Relaxed structures: Pmmn RuB2(001) on P42/mnm MgH2(100)

5 cells of RuB2(001) on 5 of MgH2(100), with [110] along [01-1]; the film is strained by +2.7% and −2.2% in the plane and +0.1% along its normal. The learned potential PET-MAD placed the film on the substrate, for up to three pairs of terminations. DFT then relaxed up to 6 Å on each side of the interface, with the rest of the substrate held and the rest of the film rigid, and the same atoms of each slab alone.

The interface (60 B, 90 H, 45 Mg and 30 Ru atoms), relaxed in r2SCAN+rVV10:
225
Lattice="2.9877 4.4675 0 -8.9631 8.9351 0 0 0 44.8" pbc="T T F"
H -4.485 5.125 6.577
H -1.497 5.125 6.577
H 1.49 5.125 6.577
H -7.473 9.593 6.577
H -4.485 9.593 6.577
Mg -0.002 0.104 7.543
Mg -2.99 4.572 7.543
Mg -0.002 4.572 7.543
Mg -5.978 9.039 7.543
Mg -2.99 9.039 7.543
H -1.496 3.487 8.376
H 1.492 3.487 8.376
H -7.471 7.955 8.376
H -4.484 7.955 8.376
H -1.496 7.955 8.376
H 0.001 1.291 9.005
H -2.987 5.758 9.005
H 0.001 5.758 9.005
H -5.975 10.226 9.005
H -2.987 10.226 9.005
Mg -1.492 2.234 9.816
Mg -4.48 6.702 9.816
Mg -1.492 6.702 9.816
Mg -7.467 11.169 9.816
Mg -4.48 11.169 9.816
H -2.986 3.107 10.685
H 0.002 3.107 10.685
H -5.974 7.575 10.685
H -2.986 7.575 10.685
H -5.974 12.042 10.685
H -4.481 5.345 11.186
H -1.493 5.345 11.186
H 1.495 5.345 11.186
H -7.468 9.812 11.186
H -4.481 9.812 11.186
Mg 0 0 12.036
Mg -2.988 4.468 12.036
Mg 0 4.468 12.036
Mg -5.975 8.935 12.036
Mg -2.988 8.935 12.036
H -1.494 3.595 12.908
H 1.494 3.595 12.908
H -7.469 8.063 12.908
H -4.481 8.063 12.908
H -1.494 8.063 12.908
H 0 1.362 13.398
H -2.988 5.829 13.398
H 0 5.829 13.398
H -5.975 10.297 13.398
H -2.988 10.297 13.398
Mg -1.494 2.234 14.27
Mg 1.494 2.234 14.27
Mg -4.481 6.701 14.27
Mg -1.494 6.701 14.27
Mg -4.481 11.169 14.27
H -2.988 3.106 15.142
H 0 3.106 15.142
H -5.975 7.573 15.142
H -2.988 7.573 15.142
H -5.975 12.041 15.142
H -4.482 5.34 15.632
H -1.494 5.34 15.632
H 1.494 5.34 15.632
H -7.469 9.807 15.632
H -4.481 9.807 15.632
Mg 0 0 16.504
Mg -2.988 4.468 16.504
Mg 0 4.468 16.504
Mg -5.975 8.935 16.504
Mg -2.988 8.935 16.504
H -1.494 3.595 17.376
H 1.494 3.595 17.376
H -7.469 8.063 17.376
H -4.481 8.063 17.376
H -1.494 8.063 17.376
H 0 1.362 17.866
H -2.988 5.829 17.866
H 0 5.829 17.866
H -5.975 10.297 17.866
H -2.988 10.297 17.866
Mg -1.494 2.234 18.738
Mg 1.494 2.234 18.738
Mg -4.481 6.701 18.738
Mg -1.494 6.701 18.738
Mg -4.481 11.169 18.738
H -2.988 3.106 19.61
H 0 3.106 19.61
H -5.975 7.573 19.61
H -2.988 7.573 19.61
H -5.975 12.041 19.61
H -4.482 5.34 20.099
H -1.494 5.34 20.099
H 1.494 5.34 20.099
H -7.469 9.807 20.099
H -4.481 9.807 20.099
Mg -2.989 4.48 20.932
Mg -0.023 4.443 20.955
Mg -8.951 8.934 20.958
Mg -5.951 8.947 20.972
Mg -3.012 8.951 20.994
H 1.466 3.592 21.831
H -7.424 8.089 21.798
H -1.484 8.101 21.777
H -1.526 3.535 21.885
H -4.504 8.012 21.852
H -2.958 5.751 22.297
H -0.118 5.807 22.284
H 0.019 1.275 22.374
H -5.881 10.317 22.356
H -3.037 10.309 22.405
Mg -1.598 6.821 23.079
Mg -1.597 2.092 23.164
Mg -7.387 11.247 23.208
Mg -4.445 11.325 23.203
Mg -4.452 6.632 23.303
H -3.002 7.535 23.977
H -5.884 12.22 23.972
H -0.105 2.756 24.205
H -0.169 7.126 24.32
H 1.324 4.897 24.402
H -4.472 5.165 24.447
H -5.993 7.499 24.359
H -7.152 9.926 24.581
Mg 0.095 0.618 25.088
H -4.671 9.92 25.886
H -1.322 5.079 25.976
H -7.981 8.13 26.037
Mg 0.419 4.104 26.094
Mg -6.051 8.468 26.104
Mg -4.832 5.307 26.192
H 1.16 6.026 26.225
Mg -0.535 7.008 26.22
H -4.241 7.155 26.196
H -2.282 7.828 26.163
H 0.256 2.216 26.324
Ru -0.853 1.958 27.544
Ru -3.22 7.393 27.538
Ru -2.003 4.709 27.587
Ru -4.374 10.047 27.612
Ru -5.642 12.681 27.612
B -7.905 10.159 28.344
B -2.732 2.789 28.41
B -0.128 3.864 28.401
B 1.432 4.54 28.389
B -3.905 5.481 28.381
B -1.324 6.611 28.415
B -6.69 7.49 28.368
B -5.12 8.144 28.366
B -2.519 9.27 28.412
B -6.317 10.789 28.362
B 0.013 2.339 29.497
B -2.864 4.332 29.51
B -1.175 5.04 29.493
B 1.289 6.098 29.506
B -4.071 7.018 29.493
B -2.366 7.729 29.505
B -7.774 8.599 29.489
B -5.248 9.704 29.497
B -3.567 10.414 29.532
B -6.477 12.354 29.536
Ru 0.655 4.223 30.428
Ru -4.707 5.141 30.412
Ru -0.534 6.925 30.43
Ru -5.909 7.82 30.407
Ru -7.116 10.473 30.406
Ru -0.832 1.996 31.573
Ru -2.026 4.681 31.579
Ru -3.221 7.365 31.573
Ru -4.412 10.046 31.586
Ru -5.621 12.72 31.586
B -2.687 2.792 32.451
B -0.174 3.891 32.451
B 1.496 4.579 32.451
B -3.882 5.473 32.451
B -1.369 6.572 32.451
B -6.747 7.465 32.451
B -5.077 8.153 32.451
B -2.564 9.252 32.451
B -7.942 10.146 32.451
B -6.272 10.834 32.451
B 0.005 2.344 33.55
B -2.862 4.339 33.551
B -1.19 5.025 33.55
B 1.32 6.126 33.551
B -4.058 7.02 33.551
B -2.385 7.705 33.55
B -7.763 8.599 33.55
B -5.253 9.7 33.551
B -3.58 10.386 33.55
B -6.448 12.381 33.551
Ru 0.663 4.235 34.415
Ru -4.715 5.129 34.415
Ru -0.532 6.916 34.415
Ru -5.91 7.809 34.415
Ru -7.105 10.49 34.415
Ru -0.829 1.996 35.582
Ru -2.024 4.677 35.582
Ru -3.219 7.357 35.582
Ru -4.414 10.038 35.582
Ru -5.609 12.718 35.582
B -2.659 2.804 36.481
B -0.197 3.87 36.481
B 1.524 4.591 36.481
B -3.854 5.485 36.481
B -1.392 6.551 36.481
B -6.77 7.444 36.481
B -5.049 8.165 36.481
B -2.587 9.231 36.481
B -7.965 10.125 36.481
B -6.244 10.846 36.481
B -1.608 1.671 37.62
B -0.048 2.321 37.622
B -2.803 4.352 37.62
B -1.243 5.002 37.622
B -3.998 7.032 37.62
B -2.438 7.682 37.622
B -7.816 8.576 37.622
B -5.193 9.713 37.62
B -3.633 10.363 37.622
B -6.388 12.393 37.62
Ru 0.664 4.231 38.305
Ru -4.713 5.125 38.305
Ru -0.531 6.912 38.305
Ru -5.909 7.805 38.305
Ru -7.104 10.486 38.305

The strained slab of Pmmn RuB2(001) alone (60 B and 30 Ru atoms), relaxed in r2SCAN+rVV10:
90
Lattice="2.9877 4.4675 0 -8.9631 8.9351 0 0 0 24" pbc="T T F"
Ru -0.847 2.021 6.667
Ru -2.042 4.701 6.667
Ru -3.238 7.382 6.667
Ru -4.433 10.062 6.667
Ru -5.628 12.743 6.667
B -2.745 2.8 7.371
B -0.145 3.923 7.371
B 1.438 4.587 7.371
B -3.94 5.48 7.371
B -1.34 6.603 7.371
B -6.718 7.497 7.371
B -5.135 8.161 7.371
B -2.535 9.284 7.371
B -7.913 10.177 7.371
B -6.33 10.841 7.371
B 0.007 2.38 8.516
B -2.897 4.342 8.516
B -1.188 5.06 8.516
B 1.285 6.129 8.516
B -4.092 7.023 8.516
B -2.383 7.741 8.516
B -7.761 8.634 8.516
B -5.287 9.704 8.516
B -3.578 10.421 8.516
B -6.483 12.384 8.516
Ru 0.647 4.254 9.4
Ru -4.731 5.148 9.4
Ru -0.548 6.935 9.4
Ru -5.926 7.828 9.4
Ru -7.121 10.509 9.4
Ru -0.847 2.021 10.581
Ru -2.042 4.701 10.581
Ru -3.238 7.382 10.581
Ru -4.433 10.062 10.581
Ru -5.628 12.743 10.581
B -2.702 2.812 11.45
B -0.189 3.91 11.45
B 1.481 4.599 11.45
B -3.897 5.492 11.45
B -1.384 6.591 11.45
B -6.762 7.484 11.45
B -5.092 8.173 11.45
B -2.579 9.271 11.45
B -7.957 10.165 11.45
B -6.287 10.853 11.45
B -0.01 2.364 12.55
B -1.205 5.044 12.55
B -2.4 7.725 12.55
B -7.778 8.618 12.55
B -3.595 10.405 12.55
B -1.683 1.678 12.55
B -2.878 4.359 12.55
B -4.073 7.039 12.55
B -5.268 9.72 12.55
B -6.463 12.4 12.55
Ru 0.647 4.255 13.414
Ru -4.73 5.148 13.414
Ru -0.548 6.935 13.414
Ru -5.926 7.829 13.414
Ru -7.121 10.509 13.414
Ru -0.844 2.016 14.581
Ru -2.039 4.696 14.581
Ru -3.234 7.377 14.581
Ru -4.429 10.057 14.581
Ru -5.624 12.738 14.581
B -2.674 2.824 15.481
B -0.212 3.889 15.48
B 1.508 4.611 15.481
B -3.869 5.504 15.481
B -1.407 6.57 15.48
B -6.785 7.463 15.48
B -5.064 8.185 15.481
B -2.602 9.251 15.48
B -7.98 10.144 15.48
B -6.26 10.865 15.481
B -1.623 1.69 16.62
B -0.063 2.341 16.621
B -2.818 4.371 16.62
B -1.258 5.021 16.621
B -4.013 7.051 16.62
B -2.453 7.702 16.621
B -7.831 8.595 16.621
B -5.208 9.732 16.62
B -3.648 10.382 16.621
B -6.404 12.412 16.62
Ru 0.649 4.251 17.305
Ru -4.729 5.144 17.305
Ru -0.546 6.931 17.305
Ru -5.924 7.825 17.305
Ru -7.119 10.505 17.305
